Relaxed structures: P6/mmm HfB2(0001) on F-43m InP(111)B

7 cells of HfB2(0001) on 4 of InP(111)B, with [1-540] along [10-1]; the film is strained by +0.4% and +0.4% in the plane and +0.1% along its normal. The learned potential PET-MAD placed the film on the substrate, for up to three pairs of terminations. DFT then relaxed up to 6 Å on each side of the interface, with the rest of the substrate held and the rest of the film rigid, and the same atoms of each slab alone.

The interface (56 B, 28 Hf, 28 In and 28 P atoms), relaxed in r2SCAN+rVV10:
140
Lattice="8.3241 0 0 -4.162 7.2089 0 0 0 50.4" pbc="T T F"
P -2.079 6.01 6.894
In -2.077 3.839 8.462
In -3.952 7.098 8.468
In -0.203 7.091 8.469
P 6.247 1.202 9.052
In 2.088 3.614 9.353
P 2.087 1.191 9.643
P -0.014 4.817 9.642
P 4.189 4.822 9.644
In 6.242 1.203 11.832
In 2.081 1.203 12.168
In 0.002 4.806 12.168
In 4.161 4.806 12.169
P 0 2.403 12.928
P 4.162 2.403 12.928
P -2.081 6.007 12.928
P 2.081 6.007 12.928
In 0 2.403 15.477
In 4.162 2.403 15.477
In -2.081 6.007 15.477
In 2.081 6.007 15.477
P 0 0 16.327
P 4.162 0 16.327
P -2.081 3.604 16.327
P 2.081 3.604 16.327
In 0 0 18.875
In 4.162 0 18.875
In -2.081 3.604 18.875
In 2.081 3.604 18.875
P 2.081 1.202 19.725
P 6.243 1.202 19.725
P 0 4.806 19.725
P 4.162 4.806 19.725
In 2.081 1.202 22.274
In 6.243 1.202 22.274
In 0 4.806 22.274
In 4.162 4.806 22.274
P 0 2.403 23.123
P 4.162 2.403 23.123
P -2.081 6.007 23.123
P 2.081 6.007 23.123
In -2.043 5.982 25.636
In -0.028 2.41 25.657
In 2.066 6.045 25.651
In 4.103 2.454 25.752
P 4.147 0.018 26.504
P 1.98 3.675 26.525
P -4.118 7.188 26.462
P -2.077 3.613 26.573
In 1.348 4.08 28.978
In -0.103 6.8 29.014
In -3.948 7.019 28.969
In -1.734 3.834 29.096
P 6.319 1.007 29.611
P 2.225 1.55 29.574
P 3.89 4.451 29.651
Hf -0.061 5.149 31.511
Hf 1.804 0.048 31.61
Hf 4.738 1.073 31.623
Hf -0.624 2.103 31.559
Hf 2.39 3.147 31.633
Hf 2.957 6.233 31.575
Hf 5.333 4.179 31.694
B -0.021 0.391 33.279
B 6.529 0.732 33.284
B 2.948 1.413 33.298
B 1.172 1.756 33.283
B 5.942 2.439 33.288
B 4.143 2.786 33.304
B 0.587 3.478 33.272
B -1.181 3.816 33.29
B 3.544 4.519 33.309
B 1.763 4.861 33.268
B -1.783 5.534 33.295
B 4.731 5.882 33.285
B 1.173 6.57 33.27
B -0.605 6.903 33.289
Hf 1.771 0.045 35.024
Hf 4.743 1.069 35.023
Hf -0.606 2.1 35.018
Hf 2.36 3.137 35.02
Hf 5.34 4.166 35.025
Hf -0.011 5.188 35.023
Hf 2.957 6.227 35.016
B -0.013 0.387 36.752
B 6.527 0.73 36.752
B 2.959 1.417 36.752
B 1.176 1.76 36.752
B 5.932 2.446 36.752
B 4.149 2.79 36.752
B 0.581 3.476 36.752
B -1.203 3.82 36.752
B 3.554 4.506 36.752
B 1.77 4.849 36.752
B -1.797 5.536 36.752
B 4.743 5.879 36.752
B 1.176 6.566 36.752
B -0.608 6.909 36.752
Hf 1.77 0.044 38.491
Hf 4.743 1.073 38.491
Hf -0.608 2.103 38.491
Hf 2.365 3.133 38.491
Hf 5.338 4.163 38.491
Hf -0.013 5.193 38.491
Hf 2.959 6.223 38.491
B -0.013 0.385 40.208
B 6.527 0.728 40.207
B 2.96 1.415 40.208
B 1.176 1.758 40.207
B 5.933 2.445 40.208
B 4.149 2.788 40.207
B 0.582 3.475 40.208
B -1.202 3.818 40.207
B 3.555 4.505 40.208
B 1.771 4.848 40.207
B -1.796 5.535 40.208
B 4.744 5.878 40.207
B 1.177 6.564 40.208
B -0.608 6.907 40.207
Hf 1.77 0.042 41.953
Hf 4.743 1.072 41.953
Hf -0.609 2.102 41.953
Hf 2.364 3.131 41.953
Hf 5.337 4.161 41.953
Hf -0.014 5.191 41.953
Hf 2.959 6.221 41.953
B -0.011 0.384 43.548
B 2.961 1.413 43.548
B 5.934 2.443 43.548
B 0.583 3.473 43.548
B 3.556 4.503 43.548
B -1.795 5.533 43.548
B 1.178 6.563 43.548
B 6.53 0.729 43.55
B 1.179 1.759 43.55
B 4.152 2.789 43.55
B -1.199 3.819 43.55
B 1.774 4.849 43.55
B 4.747 5.879 43.55
B -0.605 6.909 43.55

The strained slab of P6/mmm HfB2(0001) alone (56 B and 28 Hf atoms), relaxed in r2SCAN+rVV10:
84
Lattice="8.3241 0 0 -4.162 7.2089 0 0 0 25.6" pbc="T T F"
Hf 1.749 0.054 6.833
Hf 4.722 1.084 6.833
Hf -0.629 2.114 6.833
Hf 2.344 3.144 6.833
Hf 5.316 4.174 6.833
Hf -0.035 5.204 6.833
Hf 2.938 6.233 6.833
B -0.032 0.396 8.507
B 6.503 0.743 8.507
B 2.941 1.426 8.507
B 1.151 1.772 8.507
B 5.914 2.456 8.507
B 4.124 2.802 8.507
B 0.563 3.485 8.507
B -1.227 3.832 8.507
B 3.536 4.515 8.507
B 1.746 4.862 8.507
B -1.816 5.545 8.507
B 4.719 5.892 8.507
B 1.157 6.575 8.507
B -0.632 6.922 8.507
Hf 1.749 0.054 10.244
Hf 4.722 1.084 10.244
Hf -0.629 2.114 10.244
Hf 2.343 3.144 10.244
Hf 5.316 4.174 10.244
Hf -0.035 5.204 10.244
Hf 2.938 6.233 10.244
B -0.035 0.398 11.974
B 6.506 0.741 11.974
B 2.938 1.427 11.974
B 1.154 1.771 11.974
B 5.911 2.457 11.974
B 4.127 2.801 11.974
B 0.56 3.487 11.974
B -1.224 3.83 11.974
B 3.533 4.517 11.974
B 1.749 4.86 11.974
B -1.819 5.547 11.974
B 4.722 5.89 11.974
B 1.154 6.577 11.974
B -0.629 6.92 11.974
Hf 1.749 0.054 13.713
Hf 4.722 1.084 13.713
Hf -0.629 2.114 13.713
Hf 2.344 3.144 13.713
Hf 5.316 4.174 13.713
Hf -0.035 5.204 13.713
Hf 2.938 6.233 13.713
B -0.034 0.396 15.43
B 6.506 0.739 15.429
B 2.939 1.426 15.43
B 1.155 1.769 15.429
B 5.912 2.456 15.43
B 4.128 2.799 15.429
B 0.561 3.486 15.43
B -1.223 3.829 15.429
B 3.533 4.516 15.43
B 1.749 4.859 15.429
B -1.818 5.545 15.43
B 4.722 5.888 15.429
B 1.155 6.575 15.43
B -0.629 6.918 15.429
Hf 1.748 0.053 17.175
Hf 4.721 1.083 17.175
Hf -0.63 2.112 17.175
Hf 2.343 3.142 17.175
Hf 5.316 4.172 17.175
Hf -0.035 5.202 17.175
Hf 2.938 6.232 17.175
B -0.033 0.394 18.77
B 6.509 0.74 18.772
B 2.94 1.424 18.77
B 1.158 1.77 18.772
B 5.913 2.454 18.77
B 4.131 2.8 18.772
B 0.562 3.484 18.77
B -1.22 3.83 18.772
B 3.535 4.514 18.77
B 1.752 4.86 18.772
B -1.817 5.544 18.77
B 4.725 5.889 18.772
B 1.156 6.574 18.77
B -0.626 6.919 18.772
